Relaxed structures: P-3c1 Mg4Nb2O9(0001) on P63/mmc WSe2(0001)

3 cells of Mg4Nb2O9(0001) on 7 of WSe2(0001), with [10-10] along [5-4-10]; the film is strained by −1.9% and −1.9% in the plane and +1.3% along its normal. The learned potential PET-MAD placed the film on the substrate, for up to three pairs of terminations. DFT then relaxed up to 6 Å on each side of the interface, with the rest of the substrate held and the rest of the film rigid, and the same atoms of each slab alone.

The interface (36 Mg, 18 Nb, 81 O, 56 Se and 28 W atoms), relaxed in r2SCAN+rVV10:
219
Lattice="-1.6497 8.5719 0 -6.5986 -5.7146 0 0 0 60.48" pbc="T T F"
Se -6.592 -1.912 7.449
Se -3.293 -1.912 7.449
Se -4.942 0.946 7.449
Se -1.643 0.946 7.449
Se -6.592 3.803 7.449
Se -3.293 3.803 7.449
Se -1.643 6.66 7.449
W -6.595 -3.817 9.112
W -4.945 -0.959 9.112
W -1.646 -0.959 9.112
W -6.595 1.898 9.112
W -3.296 1.898 9.112
W -4.945 4.755 9.112
W -1.646 4.755 9.112
Se -6.595 -1.912 10.773
Se -3.296 -1.912 10.773
Se -4.945 0.945 10.773
Se -1.646 0.945 10.773
Se -6.595 3.803 10.773
Se -3.296 3.803 10.773
Se -1.646 6.66 10.773
Se -6.599 -3.81 14.089
Se -4.949 -0.952 14.089
Se -1.65 -0.952 14.089
Se -6.599 1.905 14.089
Se -3.299 1.905 14.089
Se -4.949 4.762 14.089
Se -1.65 4.762 14.089
W -6.599 -1.905 15.755
W -3.299 -1.905 15.755
W -4.949 0.952 15.755
W -1.65 0.952 15.755
W -6.599 3.81 15.755
W -3.299 3.81 15.755
W -1.65 6.667 15.755
Se -6.599 -3.81 17.421
Se -4.949 -0.952 17.421
Se -1.65 -0.952 17.421
Se -6.599 1.905 17.421
Se -3.299 1.905 17.421
Se -4.949 4.762 17.421
Se -1.65 4.762 17.421
Se -6.599 -1.905 20.631
Se -3.299 -1.905 20.631
Se -4.949 0.952 20.631
Se -1.65 0.952 20.631
Se -6.599 3.81 20.631
Se -3.299 3.81 20.631
Se -1.65 6.667 20.631
W -6.599 -3.81 22.297
W -4.949 -0.952 22.297
W -1.65 -0.952 22.297
W -6.599 1.905 22.297
W -3.299 1.905 22.297
W -4.949 4.762 22.297
W -1.65 4.762 22.297
Se -6.599 -1.905 23.963
Se -3.299 -1.905 23.963
Se -4.949 0.952 23.963
Se -1.65 0.952 23.963
Se -6.599 3.81 23.963
Se -3.299 3.81 23.963
Se -1.65 6.667 23.963
Se -6.627 -3.818 27.242
Se -4.981 -0.961 27.246
Se -1.679 -0.965 27.236
Se -6.634 1.899 27.23
Se -3.329 1.896 27.224
Se -4.98 4.76 27.248
Se -1.675 4.757 27.231
W -6.642 -1.911 28.908
W -3.321 -1.902 28.914
W -1.687 0.939 28.896
W -4.983 0.958 28.895
W -6.631 3.786 28.907
W -3.315 3.795 28.894
W -1.677 6.657 28.906
Se -4.97 4.751 30.55
Se -6.631 -3.827 30.562
Se -1.671 -0.957 30.581
Se -4.988 -0.943 30.558
Se -6.628 1.892 30.584
Se -3.332 1.897 30.568
Se -1.687 4.753 30.581
Mg -5.752 -0.202 33.301
Mg -0.83 0.78 33.261
Mg -4.172 4.577 33.283
O -4.543 -1.551 33.746
O -7.533 -0.564 33.73
O -2.605 0.387 33.706
O -5.226 1.541 33.715
O -7.873 2.283 33.708
O -2.924 3.251 33.715
O -5.938 4.17 33.731
O -3.578 6.296 33.707
O -6.9 -3.209 33.751
Nb -5.245 -3.055 34.6
Nb -3.576 1.726 34.575
Nb -1.936 6.482 34.573
Mg -3.033 -1.142 35.113
Mg -6.336 2.663 35.114
Mg -1.388 3.633 35.119
O -5.72 -4.461 36.085
O -3.772 -2.762 36.081
O -6.218 -1.92 36.085
O -1.262 -0.964 36.067
O -4.072 0.31 36.067
O -7.071 1.048 36.073
O -2.123 2.004 36.071
O -4.563 2.844 36.071
O -2.428 5.074 36.071
Mg -5.785 -0.187 36.95
Mg -0.839 0.765 36.95
Mg -4.137 4.574 36.951
Nb -5.237 -3.044 37.591
Nb -3.589 1.717 37.583
Nb -1.937 6.479 37.582
O -6.88 -3.485 38.416
O -4.798 -1.402 38.417
O -7.334 -0.437 38.418
O -2.385 0.516 38.418
O -5.231 1.277 38.416
O -8.097 2.407 38.417
O -3.148 3.36 38.417
O -5.684 4.325 38.418
O -3.581 6.039 38.416
Mg -3.038 -1.14 39.396
Mg -6.337 2.67 39.396
Mg -1.388 3.622 39.396
Mg -5.787 -0.187 39.824
Mg -0.838 0.765 39.824
Mg -4.137 4.575 39.824
O -5.678 -4.688 40.804
O -3.595 -2.604 40.801
O -6.44 -1.844 40.803
O -1.491 -0.891 40.803
O -4.029 0.075 40.804
O -6.894 1.206 40.801
O -1.945 2.158 40.801
O -4.79 2.919 40.803
O -2.379 4.837 40.804
Nb -5.237 -3.045 41.625
Nb -3.587 1.718 41.625
Nb -1.937 6.48 41.625
Mg -3.037 -1.14 42.298
Mg -6.337 2.67 42.298
Mg -1.388 3.622 42.298
O -6.682 -3.329 43.139
O -4.762 -1.652 43.139
O -7.568 -0.343 43.14
O -2.619 0.609 43.14
O -5.032 1.433 43.139
O -8.061 2.157 43.139
O -3.112 3.11 43.139
O -5.918 4.419 43.14
O -3.382 6.195 43.139
Mg -5.787 -0.187 43.99
Mg -0.838 0.765 43.99
Mg -4.137 4.575 43.99
Nb -5.237 -3.045 44.654
Nb -3.587 1.717 44.654
Nb -1.937 6.479 44.654
O -5.907 -4.606 45.478
O -3.55 -2.845 45.481
O -6.255 -1.685 45.481
O -1.306 -0.733 45.481
O -4.257 0.156 45.478
O -6.85 0.964 45.481
O -1.901 1.917 45.481
O -4.605 3.077 45.481
O -2.608 4.918 45.478
Mg -3.038 -1.141 46.458
Mg -6.337 2.669 46.458
Mg -1.388 3.621 46.458
Mg -5.787 -0.188 46.887
Mg -0.838 0.764 46.887
Mg -4.138 4.574 46.887
O -6.924 -3.248 47.867
O -4.566 -1.482 47.865
O -7.522 -0.597 47.864
O -2.573 0.356 47.864
O -5.275 1.514 47.867
O -7.865 2.328 47.865
O -2.916 3.28 47.865
O -5.872 4.165 47.864
O -3.625 6.276 47.867
Nb -5.237 -3.044 48.697
Nb -3.587 1.718 48.697
Nb -1.937 6.48 48.697
Mg -3.038 -1.14 49.327
Mg -6.337 2.669 49.327
Mg -1.388 3.622 49.327
O -5.723 -4.451 50.209
O -3.777 -2.765 50.206
O -6.211 -1.923 50.209
O -1.262 -0.97 50.209
O -4.073 0.311 50.209
O -7.076 1.045 50.206
O -2.127 1.997 50.206
O -4.561 2.84 50.209
O -2.424 5.073 50.209
Mg -5.786 -0.188 51.154
Mg -0.837 0.764 51.154
Mg -4.136 4.574 51.154
Nb -5.235 -3.045 51.708
Nb -3.585 1.717 51.708
Nb -1.936 6.479 51.708
O -6.835 -3.496 52.561
O -4.824 -1.436 52.56
O -7.344 -0.396 52.559
O -2.396 0.556 52.559
O -5.186 1.266 52.561
O -8.123 2.374 52.56
O -3.174 3.326 52.56
O -5.695 4.366 52.559
O -3.536 6.028 52.561
Mg -3.035 -1.141 52.98
Mg -6.334 2.669 52.98
Mg -1.385 3.622 52.98

The strained slab of P-3c1 Mg4Nb2O9(0001) alone (36 Mg, 18 Nb and 81 O atoms), relaxed in r2SCAN+rVV10:
135
Lattice="-1.6497 8.5719 0 -6.5986 -5.7146 0 0 0 33.6" pbc="T T F"
Mg -5.799 -0.191 6.995
Mg -0.85 0.761 6.996
Mg -4.149 4.571 6.996
O -6.897 -3.221 7.385
O -4.574 -1.535 7.384
O -7.575 -0.58 7.385
O -2.626 0.372 7.385
O -5.248 1.541 7.384
O -7.873 2.275 7.385
O -2.924 3.227 7.385
O -5.925 4.182 7.385
O -3.598 6.304 7.385
Nb -5.249 -3.048 8.24
Nb -3.6 1.714 8.24
Nb -1.95 6.476 8.24
Mg -3.049 -1.144 8.777
Mg -6.349 2.666 8.777
Mg -1.4 3.618 8.777
O -5.738 -4.458 9.735
O -3.783 -2.768 9.735
O -6.225 -1.92 9.734
O -1.276 -0.967 9.734
O -4.088 0.304 9.735
O -7.083 1.042 9.735
O -2.134 1.995 9.735
O -4.575 2.842 9.734
O -2.438 5.066 9.735
Mg -5.798 -0.191 10.615
Mg -0.849 0.761 10.615
Mg -4.149 4.571 10.615
Nb -5.248 -3.048 11.244
Nb -3.598 1.714 11.244
Nb -1.949 6.476 11.244
O -6.891 -3.488 12.076
O -4.809 -1.406 12.077
O -7.345 -0.44 12.078
O -2.396 0.512 12.078
O -5.242 1.274 12.076
O -8.108 2.404 12.077
O -3.159 3.356 12.077
O -5.695 4.322 12.078
O -3.592 6.036 12.076
Mg -3.049 -1.143 13.056
Mg -6.348 2.667 13.056
Mg -1.399 3.619 13.056
Mg -5.798 -0.191 13.484
Mg -0.849 0.761 13.484
Mg -4.148 4.571 13.484
O -5.689 -4.691 14.464
O -3.606 -2.608 14.462
O -6.451 -1.847 14.463
O -1.502 -0.895 14.463
O -4.039 0.071 14.464
O -6.905 1.202 14.462
O -1.956 2.155 14.462
O -4.801 2.915 14.463
O -2.39 4.833 14.464
Nb -5.248 -3.048 15.286
Nb -3.598 1.714 15.286
Nb -1.948 6.476 15.286
Mg -3.048 -1.143 15.959
Mg -6.347 2.666 15.959
Mg -1.398 3.619 15.959
O -6.692 -3.333 16.8
O -4.772 -1.656 16.8
O -7.579 -0.347 16.801
O -2.63 0.606 16.801
O -5.043 1.429 16.8
O -8.072 2.154 16.8
O -3.123 3.106 16.8
O -5.929 4.416 16.801
O -3.393 6.192 16.8
Mg -5.797 -0.191 17.65
Mg -0.848 0.762 17.65
Mg -4.148 4.571 17.65
Nb -5.247 -3.049 18.314
Nb -3.598 1.713 18.314
Nb -1.948 6.475 18.314
O -5.918 -4.61 19.139
O -3.561 -2.849 19.142
O -6.265 -1.689 19.141
O -1.316 -0.736 19.141
O -4.268 0.152 19.139
O -6.861 0.961 19.142
O -1.912 1.913 19.142
O -4.616 3.073 19.141
O -2.619 4.914 19.139
Mg -3.049 -1.144 20.118
Mg -6.348 2.666 20.118
Mg -1.399 3.618 20.118
Mg -5.798 -0.192 20.547
Mg -0.849 0.761 20.547
Mg -4.148 4.57 20.547
O -6.935 -3.251 21.527
O -4.577 -1.486 21.525
O -7.532 -0.6 21.525
O -2.583 0.352 21.525
O -5.286 1.511 21.527
O -7.876 2.324 21.525
O -2.927 3.276 21.525
O -5.883 4.162 21.525
O -3.636 6.273 21.527
Nb -5.247 -3.048 22.357
Nb -3.598 1.714 22.357
Nb -1.948 6.476 22.357
Mg -3.048 -1.144 22.987
Mg -6.348 2.666 22.987
Mg -1.399 3.618 22.987
O -5.734 -4.455 23.869
O -3.788 -2.768 23.866
O -6.222 -1.926 23.869
O -1.273 -0.974 23.869
O -4.084 0.307 23.869
O -7.087 1.041 23.866
O -2.138 1.994 23.866
O -4.572 2.836 23.869
O -2.434 5.069 23.869
Mg -5.796 -0.192 24.814
Mg -0.847 0.761 24.814
Mg -4.147 4.57 24.814
Nb -5.246 -3.049 25.369
Nb -3.596 1.713 25.369
Nb -1.946 6.475 25.369
O -6.846 -3.5 26.221
O -4.835 -1.439 26.22
O -7.355 -0.4 26.219
O -2.406 0.553 26.219
O -5.196 1.262 26.221
O -8.134 2.371 26.22
O -3.185 3.323 26.22
O -5.706 4.362 26.219
O -3.547 6.025 26.221
Mg -3.046 -1.144 26.64
Mg -6.345 2.666 26.64
Mg -1.396 3.618 26.64
